Relaxed structures from a DFT study of Te on Ge's site at the coherent twin boundary on (111) in Ge (Fd-3m)

They can include metastable forms, forms that only their symmetry keeps from distorting, and reference structures, such as a clean host or a free molecule. Many lattices were held, and may come from another functional. Learned potentials proposed many of the starting structures, and made any amorphous part.

A periodic cell with the fault and a point defect at one site (239 Ge and 1 Te atoms), relaxed in r2SCAN:
240
Lattice="12.0491 -6.9566 0 0 13.9131 0 0 0 32.8123" pbc="T T T"
Ge 10.033 -3.475 2.439
Ge 4.015 -0.043 2.416
Ge 8.041 -0.004 2.44
Ge 12.042 0.006 2.439
Ge 1.969 3.502 2.416
Ge 6.06 3.5 2.416
Ge 10.045 3.482 2.44
Ge 4.016 6.969 2.44
Ge 8.036 6.961 2.439
Ge 12.038 6.952 2.44
Ge 2.005 10.429 2.439
Ge 6.024 10.429 2.439
Ge 4.014 2.32 3.036
Ge 8.033 -4.637 3.267
Ge 12.037 -4.644 3.258
Ge 6.037 -1.164 3.259
Ge 10.045 -1.161 3.273
Ge 8.043 2.312 3.259
Ge 2.009 5.813 3.259
Ge 6.023 5.812 3.259
Ge 10.035 5.796 3.274
Ge -0.001 9.278 3.267
Ge 4.015 9.283 3.273
Ge 1.995 12.749 3.258
Ge 8.033 -4.637 5.725
Ge 11.986 -4.622 5.713
Ge 6.039 -1.227 5.714
Ge 10.029 -1.154 5.732
Ge 8.089 2.335 5.715
Ge 1.956 5.846 5.714
Ge 6.064 5.84 5.715
Ge 10.043 5.8 5.733
Ge -0.001 9.278 5.725
Ge 4.013 9.265 5.732
Ge 1.989 12.694 5.713
Te 4.017 2.32 5.766
Ge 8.046 -2.338 6.559
Ge 12.036 -2.316 6.563
Ge 10.058 1.158 6.556
Ge 8.034 4.641 6.565
Ge 12.033 4.622 6.558
Ge 1.997 8.14 6.559
Ge 6.03 8.134 6.556
Ge 10.017 8.113 6.558
Ge 4.01 11.583 6.563
Ge 1.741 1.008 6.653
Ge 6.296 0.994 6.656
Ge 4.006 4.955 6.654
Ge 10.037 -5.794 9.031
Ge 8.033 -2.321 9.03
Ge 12.044 -2.318 9.042
Ge 10.04 1.162 9.031
Ge 8.032 4.639 9.042
Ge 2.005 8.12 9.03
Ge 6.024 8.116 9.031
Ge -0.001 11.592 9.031
Ge 4.013 11.592 9.042
Ge 1.966 1.137 9.077
Ge 6.069 1.132 9.077
Ge 4.013 4.691 9.076
Ge 4.017 2.321 9.805
Ge 8.03 -4.637 9.851
Ge 12.028 -4.631 9.871
Ge 6.026 -1.182 9.872
Ge 10.033 -1.155 9.851
Ge 8.051 2.326 9.873
Ge 12.047 2.319 9.851
Ge 1.988 5.813 9.871
Ge 6.038 5.811 9.872
Ge 10.044 5.801 9.851
Ge 4.015 9.269 9.851
Ge 2.002 12.734 9.871
Ge 8.033 -4.637 12.309
Ge 12.044 -4.631 12.323
Ge 6.023 -1.166 12.324
Ge 10.04 -1.157 12.309
Ge 4.017 2.321 12.285
Ge 8.039 2.326 12.324
Ge 2.001 5.802 12.323
Ge 6.031 5.802 12.324
Ge 10.042 5.799 12.309
Ge 0 9.278 12.308
Ge 4.017 9.277 12.309
Ge 2.009 12.749 12.323
Ge 12.048 -6.955 13.128
Ge 10.035 -3.474 13.133
Ge 4.016 0.008 13.123
Ge 8.032 0.001 13.128
Ge 12.042 0.006 13.134
Ge 2.013 3.477 13.123
Ge 6.019 3.477 13.124
Ge 10.047 3.483 13.134
Ge 4.015 6.959 13.128
Ge 8.038 6.961 13.133
Ge 2.007 10.43 13.133
Ge 6.025 10.429 13.134
Ge 6.025 -3.479 15.589
Ge 10.038 -3.475 15.588
Ge 0 0.002 15.585
Ge 4.016 0.004 15.581
Ge 8.032 0.002 15.585
Ge 12.046 0.004 15.588
Ge 2.01 3.479 15.581
Ge 6.023 3.479 15.581
Ge 10.043 3.481 15.589
Ge 4.016 6.959 15.585
Ge 8.035 6.96 15.589
Ge 2.008 10.434 15.588
Ge 10.041 -5.795 16.404
Ge 4.015 -2.317 16.399
Ge 8.031 -2.317 16.404
Ge 2.008 1.161 16.4
Ge 6.023 1.161 16.4
Ge 10.038 1.161 16.404
Ge -0.001 4.639 16.399
Ge 4.015 4.639 16.4
Ge 8.031 4.639 16.4
Ge 2.007 8.116 16.404
Ge 6.023 8.116 16.404
Ge 0 11.597 16.404
Ge 10.041 -5.795 18.86
Ge 4.015 -2.317 18.856
Ge 8.031 -2.317 18.86
Ge 2.007 1.161 18.857
Ge 6.023 1.161 18.857
Ge 10.039 1.161 18.86
Ge -0.001 4.639 18.856
Ge 4.015 4.639 18.857
Ge 8.031 4.639 18.856
Ge 2.007 8.117 18.86
Ge 6.023 8.117 18.86
Ge 0 11.597 18.86
Ge 8.031 -4.637 19.675
Ge 2.008 -1.158 19.674
Ge 6.022 -1.158 19.674
Ge 10.04 -1.158 19.674
Ge -0.001 2.321 19.674
Ge 4.015 2.32 19.674
Ge 8.03 2.321 19.674
Ge 12.047 2.32 19.675
Ge 2.006 5.797 19.674
Ge 6.023 5.797 19.674
Ge 10.039 5.798 19.674
Ge 4.015 9.277 19.674
Ge 8.032 -4.636 22.129
Ge 2.008 -1.158 22.127
Ge 6.023 -1.158 22.128
Ge 10.04 -1.158 22.128
Ge 0 2.321 22.128
Ge 4.015 2.32 22.128
Ge 8.032 2.321 22.127
Ge 2.007 5.798 22.128
Ge 6.024 5.798 22.128
Ge 10.04 5.799 22.128
Ge -0.001 9.277 22.128
Ge 4.015 9.277 22.128
Ge 12.048 -6.955 22.946
Ge 6.023 -3.477 22.949
Ge 10.039 -3.478 22.948
Ge 4.015 0.001 22.949
Ge 8.03 0.001 22.945
Ge 12.047 0.001 22.948
Ge 2.007 3.479 22.949
Ge 6.023 3.479 22.949
Ge 10.039 3.479 22.948
Ge 4.014 6.957 22.946
Ge 8.03 6.957 22.948
Ge 2.006 10.436 22.948
Ge 6.022 -3.478 25.426
Ge 10.039 -3.477 25.426
Ge -0.001 0.002 25.423
Ge 4.015 0.001 25.427
Ge 8.03 0.002 25.422
Ge 12.047 0.001 25.426
Ge 2.007 3.479 25.427
Ge 6.023 3.479 25.427
Ge 10.039 3.479 25.426
Ge 4.015 6.956 25.422
Ge 8.031 6.957 25.426
Ge 2.007 10.436 25.426
Ge 8.032 -4.636 26.246
Ge 2.007 -1.158 26.246
Ge 6.024 -1.158 26.246
Ge 10.037 -1.157 26.243
Ge -0.001 2.32 26.246
Ge 4.016 2.32 26.248
Ge 8.032 2.32 26.246
Ge 2.008 5.799 26.246
Ge 6.023 5.799 26.246
Ge 10.042 5.8 26.243
Ge -0.001 9.277 26.246
Ge 4.015 9.274 26.243
Ge 8.03 -4.637 28.701
Ge 12.046 -4.637 28.7
Ge 6.022 -1.16 28.7
Ge 10.034 -1.156 28.695
Ge 4.014 2.32 28.704
Ge 8.031 2.32 28.7
Ge 12.047 2.32 28.701
Ge 2.005 5.798 28.7
Ge 6.022 5.798 28.7
Ge 10.042 5.8 28.696
Ge 4.014 9.271 28.696
Ge 2.005 12.754 28.7
Ge 10.039 -5.796 29.518
Ge 8.031 -2.318 29.518
Ge 12.042 -2.315 29.508
Ge 2.005 1.16 29.518
Ge 6.023 1.16 29.519
Ge 10.039 1.161 29.518
Ge 4.014 4.64 29.519
Ge 8.035 4.641 29.509
Ge 12.047 4.639 29.518
Ge 2.006 8.117 29.518
Ge 6.023 8.117 29.518
Ge 4.014 11.59 29.508
Ge 10.038 -5.795 31.976
Ge 8.031 -2.319 31.975
Ge 12.036 -2.31 31.962
Ge 2.004 1.159 31.977
Ge 6.025 1.159 31.978
Ge 10.04 1.161 31.975
Ge 4.014 4.641 31.978
Ge 8.043 4.645 31.963
Ge 12.047 4.638 31.976
Ge 2.005 8.117 31.975
Ge 6.024 8.117 31.975
Ge 4.016 11.582 31.962
Ge 6.024 -3.479 32.793
Ge 10.038 -3.476 32.793
Ge 4.015 -0.011 32.774
Ge 8.034 -0.001 32.794
Ge 12.047 0.003 32.793
Ge 1.996 3.486 32.774
Ge 6.033 3.485 32.775
Ge 10.041 3.48 32.793
Ge 4.015 6.961 32.794
Ge 8.032 6.959 32.793
Ge 12.045 6.956 32.794
Ge 2.007 10.434 32.793

A periodic cell with the fault and a point defect at one site (239 Ge and 1 Te atoms), relaxed in r2SCAN:
240
Lattice="12.0491 -6.9566 0 0 13.9131 0 0 0 32.8123" pbc="T T T"
Te 4.018 2.32 2.346
Ge 4.018 -0.31 2.37
Ge 8.039 -0.002 2.444
Ge 1.739 3.635 2.37
Ge 6.296 3.634 2.37
Ge 4.018 6.963 2.444
Ge 12.047 6.955 2.444
Ge 10.022 -3.468 2.451
Ge 12.033 0.014 2.451
Ge 10.062 3.489 2.451
Ge 8.053 6.97 2.451
Ge 2.008 10.414 2.451
Ge 6.028 10.414 2.451
Ge 11.985 -4.661 3.331
Ge 8.034 -4.637 3.281
Ge 6.08 -1.203 3.33
Ge 10.04 -1.157 3.289
Ge 8.1 2.296 3.329
Ge 10.047 5.8 3.289
Ge 1.999 5.867 3.33
Ge 6.038 5.867 3.329
Ge 0.001 9.277 3.281
Ge 4.018 9.273 3.289
Ge 1.956 12.71 3.331
Ge 4.017 2.319 5.49
Ge 8.035 -4.636 5.741
Ge 10.042 -1.158 5.746
Ge 10.044 5.799 5.746
Ge 0.002 9.277 5.741
Ge 4.018 9.276 5.746
Ge 2.006 -1.132 5.784
Ge 6.031 -1.133 5.783
Ge 0.022 2.303 5.784
Ge 8.015 2.304 5.782
Ge 2.034 5.789 5.783
Ge 6.002 5.789 5.782
Ge 10.044 -5.795 6.567
Ge 4.019 -2.316 6.559
Ge 8.035 -2.317 6.566
Ge 2.081 1.202 6.565
Ge 5.956 1.202 6.563
Ge 10.044 1.162 6.566
Ge 0.003 4.639 6.559
Ge 4.019 4.558 6.563
Ge 8.035 4.639 6.558
Ge 2.011 8.118 6.566
Ge 6.028 8.117 6.566
Ge 0.003 11.596 6.567
Ge 10.043 -5.795 9.045
Ge 4.019 -2.317 9.04
Ge 8.035 -2.317 9.045
Ge 2.006 1.158 9.038
Ge 6.032 1.159 9.036
Ge 10.044 1.162 9.045
Ge 0.003 4.639 9.04
Ge 4.019 4.644 9.037
Ge 8.035 4.639 9.039
Ge 2.01 8.117 9.045
Ge 6.028 8.117 9.045
Ge 0.003 11.595 9.045
Ge 8.034 -4.636 9.863
Ge 2.011 -1.157 9.863
Ge 6.025 -1.156 9.862
Ge 10.044 -1.159 9.86
Ge 0.004 2.32 9.863
Ge 4.018 2.32 9.857
Ge 8.032 2.32 9.862
Ge 2.011 5.796 9.862
Ge 6.025 5.796 9.862
Ge 10.041 5.797 9.86
Ge 0.002 9.276 9.864
Ge 4.018 9.278 9.859
Ge 8.034 -4.637 12.317
Ge 2.011 -1.161 12.316
Ge 6.025 -1.161 12.315
Ge 10.042 -1.158 12.315
Ge 0 2.323 12.316
Ge 4.018 2.32 12.308
Ge 8.036 2.323 12.315
Ge 2.007 5.798 12.315
Ge 6.029 5.798 12.315
Ge 10.043 5.798 12.315
Ge 0.002 9.277 12.318
Ge 4.018 9.276 12.314
Ge 6.025 -3.478 13.132
Ge 10.041 -3.476 13.132
Ge 0.002 0.001 13.127
Ge 4.017 0.003 13.129
Ge 8.033 0.002 13.127
Ge 2.011 3.478 13.129
Ge 6.024 3.478 13.129
Ge 10.043 3.48 13.132
Ge 0 6.958 13.132
Ge 4.018 6.956 13.127
Ge 8.035 6.958 13.132
Ge 2.01 10.434 13.132
Ge 6.025 -3.48 15.587
Ge 10.039 -3.477 15.588
Ge 0 0 15.584
Ge 4.016 0 15.585
Ge 8.032 0.001 15.584
Ge 12.048 0.001 15.588
Ge 2.008 3.478 15.585
Ge 6.025 3.478 15.585
Ge 10.042 3.479 15.588
Ge 4.016 6.956 15.584
Ge 8.034 6.957 15.588
Ge 2.008 10.433 15.588
Ge 10.041 -5.797 16.403
Ge 4.016 -2.319 16.401
Ge 8.031 -2.318 16.403
Ge 2.008 1.159 16.401
Ge 6.024 1.159 16.401
Ge 10.039 1.16 16.403
Ge -0.001 4.638 16.401
Ge 4.016 4.637 16.401
Ge 8.032 4.638 16.401
Ge 2.008 8.115 16.403
Ge 6.024 8.115 16.403
Ge 0 11.595 16.403
Ge 10.04 -5.798 18.859
Ge 8.031 -2.319 18.859
Ge 12.047 -2.319 18.856
Ge 2.007 1.158 18.858
Ge 6.023 1.159 18.858
Ge 10.039 1.159 18.859
Ge 4.015 4.637 18.858
Ge 8.032 4.637 18.856
Ge 2.007 8.114 18.859
Ge 6.023 8.114 18.859
Ge -0.001 11.594 18.859
Ge 4.015 11.593 18.856
Ge 12.048 -4.637 19.672
Ge 6.021 -1.161 19.673
Ge 10.039 -1.16 19.674
Ge 4.014 2.318 19.673
Ge 8.03 2.319 19.673
Ge 12.047 2.318 19.673
Ge 2.005 5.795 19.672
Ge 6.023 5.795 19.672
Ge 10.039 5.796 19.674
Ge 4.014 9.274 19.674
Ge 8.031 9.274 19.673
Ge 2.008 12.752 19.672
Ge 2.009 -1.161 22.125
Ge 6.021 -1.161 22.125
Ge 10.04 -1.161 22.128
Ge 0 2.32 22.125
Ge 4.015 2.318 22.127
Ge 8.03 2.319 22.126
Ge 12.048 2.318 22.127
Ge 2.006 5.794 22.125
Ge 6.024 5.794 22.125
Ge 10.039 5.796 22.127
Ge 4.015 9.274 22.127
Ge 8.032 9.274 22.127
Ge 10.039 -3.481 22.947
Ge 0 0 22.939
Ge 4.014 -0.001 22.949
Ge 8.028 0 22.939
Ge 12.048 -0.001 22.947
Ge 2.007 3.476 22.949
Ge 6.022 3.476 22.949
Ge 10.038 3.476 22.947
Ge 4.014 6.952 22.939
Ge 8.03 6.955 22.947
Ge 2.006 10.434 22.947
Ge 6.023 10.434 22.947
Ge 10.038 -3.48 25.424
Ge 0.004 0.002 25.412
Ge 4.014 -0.001 25.427
Ge 8.025 0.002 25.413
Ge 12.047 -0.001 25.424
Ge 2.007 3.476 25.426
Ge 6.022 3.476 25.426
Ge 10.04 3.477 25.425
Ge 4.014 6.948 25.413
Ge 8.032 6.955 25.425
Ge 2.006 10.432 25.424
Ge 6.023 10.432 25.424
Ge 6.024 -1.16 26.243
Ge 10.03 -1.155 26.231
Ge -0.001 2.317 26.244
Ge 8.031 2.316 26.244
Ge 2.008 5.796 26.243
Ge 6.022 5.796 26.244
Ge 10.05 5.802 26.231
Ge -0.001 9.274 26.247
Ge 4.015 9.263 26.23
Ge 8.032 9.274 26.247
Ge 2.006 12.753 26.244
Ge 4.015 2.318 26.251
Ge 12.047 -4.637 28.698
Ge 6.022 -1.162 28.698
Ge 10.019 -1.149 28.679
Ge 4.016 2.318 28.708
Ge 8.032 2.319 28.698
Ge 2.005 5.796 28.698
Ge 6.025 5.796 28.698
Ge 10.06 5.807 28.679
Ge -0.001 9.274 28.702
Ge 4.015 9.251 28.679
Ge 8.032 9.274 28.702
Ge 2.008 12.751 28.698
Ge 10.042 -5.795 29.52
Ge 8.028 -2.32 29.52
Ge 12.024 -2.305 29.476
Ge 2.006 1.158 29.524
Ge 6.026 1.157 29.524
Ge 10.039 1.162 29.52
Ge 4.016 4.639 29.525
Ge 8.056 4.651 29.476
Ge 2.006 8.112 29.52
Ge 6.026 8.112 29.52
Ge 0.003 11.593 29.52
Ge 4.016 11.565 29.476
Ge 12 -2.29 31.918
Ge 8.081 4.665 31.918
Ge 4.017 11.538 31.918
Ge 10.042 -5.789 31.981
Ge 8.025 -2.322 31.981
Ge 2.006 1.158 31.987
Ge 6.028 1.157 31.987
Ge 10.04 1.168 31.981
Ge 4.016 4.642 31.988
Ge 2.002 8.111 31.981
Ge 6.032 8.111 31.981
Ge 0.008 11.591 31.981
Ge 4.017 -0.071 32.729
Ge 1.947 3.514 32.729
Ge 6.086 3.513 32.73
Ge 10.035 -3.472 32.799
Ge 8.037 -0.002 32.797
Ge 12.041 0.003 32.799
Ge 10.048 3.485 32.799
Ge 4.017 6.961 32.797
Ge 8.043 6.958 32.799
Ge 12.047 6.955 32.797
Ge 2.011 10.426 32.799
Ge 6.023 10.426 32.799

A periodic cell with the fault and a point defect at one site (239 Ge and 1 Te atoms), relaxed in r2SCAN:
240
Lattice="12.0491 -6.9566 0 0 13.9131 0 0 0 32.8123" pbc="T T T"
Ge 1.977 3.497 0.056
Ge 3.993 -0.296 2.326
Ge 6.273 3.648 2.326
Ge 12.018 -6.906 2.444
Ge 10.053 -3.477 2.446
Ge 8.028 0.001 2.441
Ge 10.123 3.487 2.436
Ge 0.006 6.948 2.447
Ge 3.957 6.957 2.443
Ge 8.053 6.958 2.439
Ge 2.019 10.419 2.439
Ge 6.058 10.358 2.436
Ge 2.21 3.363 2.519
Ge 0.053 2.382 3.225
Ge 1.98 5.722 3.225
Ge 8.07 -4.656 3.262
Ge 6.064 -1.254 3.254
Ge 10.04 -1.158 3.257
Ge 8.135 2.33 3.255
Ge 10.05 5.795 3.262
Ge 6.006 5.885 3.27
Ge 0.036 9.259 3.262
Ge 4.023 9.268 3.262
Ge 1.924 12.729 3.271
Te 4.764 1.889 3.57
Ge 12.014 -4.619 5.684
Ge 6.017 -1.161 5.72
Ge 10.034 -1.155 5.717
Ge 8.03 2.326 5.721
Ge 12.048 2.327 5.717
Ge 1.974 5.819 5.684
Ge 6.033 5.798 5.728
Ge 10.041 5.805 5.718
Ge 4.009 9.271 5.718
Ge 8.027 9.274 5.717
Ge 2.011 12.747 5.729
Ge 3.989 2.335 6.039
Ge 10.034 -5.79 6.544
Ge 8.029 -2.319 6.545
Ge 12.043 -2.314 6.546
Ge 10.041 1.166 6.544
Ge 12.045 4.642 6.546
Ge 2 8.121 6.544
Ge 6.021 8.121 6.545
Ge 1.921 1.146 6.573
Ge 6.064 1.137 6.631
Ge 8.042 4.639 6.553
Ge 3.986 4.722 6.572
Ge 4.021 11.587 6.552
Ge 10.042 -5.798 9.024
Ge 4.019 -2.317 9.033
Ge 8.036 -2.322 9.026
Ge 10.047 1.159 9.026
Ge 0 4.639 9.025
Ge 8.033 4.636 9.033
Ge 2.01 8.117 9.024
Ge 6.026 8.119 9.025
Ge -0.001 11.593 9.026
Ge 6.059 1.14 9.092
Ge 1.998 1.155 9.052
Ge 4.016 4.651 9.051
Ge 8.035 -4.64 9.848
Ge 10.041 -1.16 9.849
Ge 10.041 5.797 9.85
Ge 0.003 9.275 9.849
Ge 4.016 9.274 9.85
Ge 12.041 -4.633 9.858
Ge 6.031 -1.18 9.878
Ge 4.025 2.314 9.851
Ge 8.054 2.323 9.878
Ge 2 5.801 9.858
Ge 6.031 5.803 9.858
Ge 2.006 12.746 9.858
Ge 8.032 -4.637 12.305
Ge 12.045 -4.635 12.311
Ge 6.026 -1.17 12.326
Ge 10.041 -1.159 12.306
Ge 4.012 2.322 12.308
Ge 8.042 2.324 12.326
Ge 2.004 5.801 12.311
Ge 6.027 5.8 12.312
Ge 10.041 5.798 12.306
Ge 0 9.277 12.305
Ge 4.016 9.276 12.306
Ge 2.008 12.751 12.312
Ge 12.048 -6.956 13.124
Ge 10.037 -3.476 13.126
Ge 4.016 0 13.124
Ge 8.034 -0.001 13.128
Ge 12.045 0.003 13.126
Ge 2.004 3.481 13.126
Ge 6.024 3.479 13.124
Ge 10.047 3.483 13.134
Ge 4.015 6.957 13.124
Ge 8.034 6.959 13.126
Ge 2.007 10.432 13.126
Ge 6.024 10.426 13.134
Ge 12.046 -6.954 15.581
Ge 10.036 -3.476 15.583
Ge 4.012 0.003 15.582
Ge 8.031 0.001 15.584
Ge 12.045 0.003 15.582
Ge 2.003 3.481 15.583
Ge 6.021 3.481 15.582
Ge 10.042 3.483 15.588
Ge 4.013 6.959 15.582
Ge 8.031 6.959 15.583
Ge 2.005 10.435 15.583
Ge 6.021 10.432 15.588
Ge 10.038 -5.795 16.4
Ge 4.012 -2.318 16.398
Ge 8.028 -2.318 16.401
Ge 12.044 -2.316 16.399
Ge 2.004 1.162 16.399
Ge 6.021 1.161 16.398
Ge 10.037 1.162 16.401
Ge 4.012 4.64 16.399
Ge 8.029 4.64 16.398
Ge 2.004 8.117 16.4
Ge 6.021 8.114 16.403
Ge -0.001 11.597 16.403
Ge 10.036 -5.794 18.856
Ge 4.01 -2.316 18.855
Ge 8.027 -2.316 18.857
Ge 12.043 -2.315 18.855
Ge 2.002 1.163 18.856
Ge 6.019 1.163 18.855
Ge 10.036 1.163 18.857
Ge 4.011 4.641 18.856
Ge 8.027 4.641 18.855
Ge 12.045 4.642 18.858
Ge 2.003 8.119 18.857
Ge 6.019 8.117 18.858
Ge 12.043 -4.634 19.672
Ge 2.003 -1.156 19.673
Ge 6.017 -1.157 19.671
Ge 10.034 -1.157 19.672
Ge 4.01 2.322 19.672
Ge 8.026 2.322 19.671
Ge 12.043 2.322 19.672
Ge 2.001 5.799 19.672
Ge 6.018 5.798 19.673
Ge 10.034 5.8 19.672
Ge 4.01 9.278 19.672
Ge 8.026 9.277 19.672
Ge 8.026 -4.634 22.126
Ge 12.043 -4.633 22.126
Ge 2.003 -1.155 22.127
Ge 6.017 -1.156 22.124
Ge 10.034 -1.155 22.126
Ge 4.01 2.323 22.126
Ge 8.026 2.324 22.124
Ge 12.043 2.323 22.126
Ge 2.001 5.8 22.126
Ge 6.018 5.8 22.127
Ge 10.034 5.801 22.126
Ge 4.01 9.28 22.126
Ge 12.042 -6.953 22.944
Ge 6.018 -3.474 22.946
Ge 10.033 -3.475 22.945
Ge 4.01 0.004 22.947
Ge 8.024 0.005 22.942
Ge 12.041 0.004 22.945
Ge 2.001 3.481 22.948
Ge 6.017 3.481 22.947
Ge 10.034 3.481 22.946
Ge 4.009 6.959 22.944
Ge 8.025 6.96 22.947
Ge 2.001 10.438 22.947
Ge 12.043 -6.951 25.42
Ge 6.017 -3.474 25.424
Ge 10.032 -3.473 25.421
Ge 4.009 0.004 25.424
Ge 8.023 0.005 25.417
Ge 12.039 0.004 25.422
Ge 2 3.482 25.425
Ge 6.017 3.481 25.425
Ge 10.033 3.482 25.424
Ge 4.008 6.958 25.42
Ge 8.025 6.961 25.424
Ge 2 10.439 25.424
Ge 8.026 -4.633 26.245
Ge 12.04 -4.632 26.242
Ge 2.002 -1.154 26.244
Ge 6.018 -1.154 26.244
Ge 10.029 -1.153 26.238
Ge 4.01 2.323 26.247
Ge 8.026 2.322 26.244
Ge 12.042 2.323 26.245
Ge 1.999 5.802 26.242
Ge 6.017 5.801 26.244
Ge 10.037 5.804 26.239
Ge 4.009 9.276 26.239
Ge 8.024 -4.634 28.7
Ge 12.038 -4.628 28.694
Ge 2.002 -1.153 28.698
Ge 6.019 -1.157 28.698
Ge 10.03 -1.154 28.691
Ge 4.004 2.325 28.702
Ge 8.027 2.321 28.699
Ge 12.041 2.323 28.7
Ge 1.994 5.801 28.694
Ge 6.015 5.798 28.698
Ge 10.041 5.808 28.691
Ge 4.006 9.269 28.692
Ge 10.035 -5.79 29.517
Ge 8.027 -2.314 29.516
Ge 12.034 -2.31 29.512
Ge 1.995 1.168 29.515
Ge 6.015 1.165 29.514
Ge 10.034 1.162 29.516
Ge 4.002 4.645 29.515
Ge 8.036 4.646 29.499
Ge 12.045 4.644 29.512
Ge 1.998 8.117 29.518
Ge 6.017 8.116 29.512
Ge 4.011 11.588 29.499
Ge 10.038 -5.788 31.976
Ge 8.031 -2.322 31.975
Ge 1.975 1.204 31.97
Ge 6.032 1.156 31.974
Ge 10.043 1.162 31.975
Ge 0.001 4.637 31.967
Ge 3.961 4.643 31.97
Ge 12.047 4.646 31.969
Ge 8.048 4.651 31.954
Ge 1.999 8.114 31.977
Ge 6.016 8.113 31.969
Ge 4.012 11.575 31.954
Ge 3.986 0.003 32.711
Ge 6.008 3.505 32.712
Ge 12.044 -6.952 32.796
Ge 10.043 -3.469 32.799
Ge 8.039 -0.003 32.795
Ge 12.043 -0.005 32.8
Ge 10.048 3.481 32.791
Ge 4.01 6.959 32.796
Ge 8.03 6.964 32.79
Ge 2.001 10.435 32.79
Ge 6.026 10.428 32.791
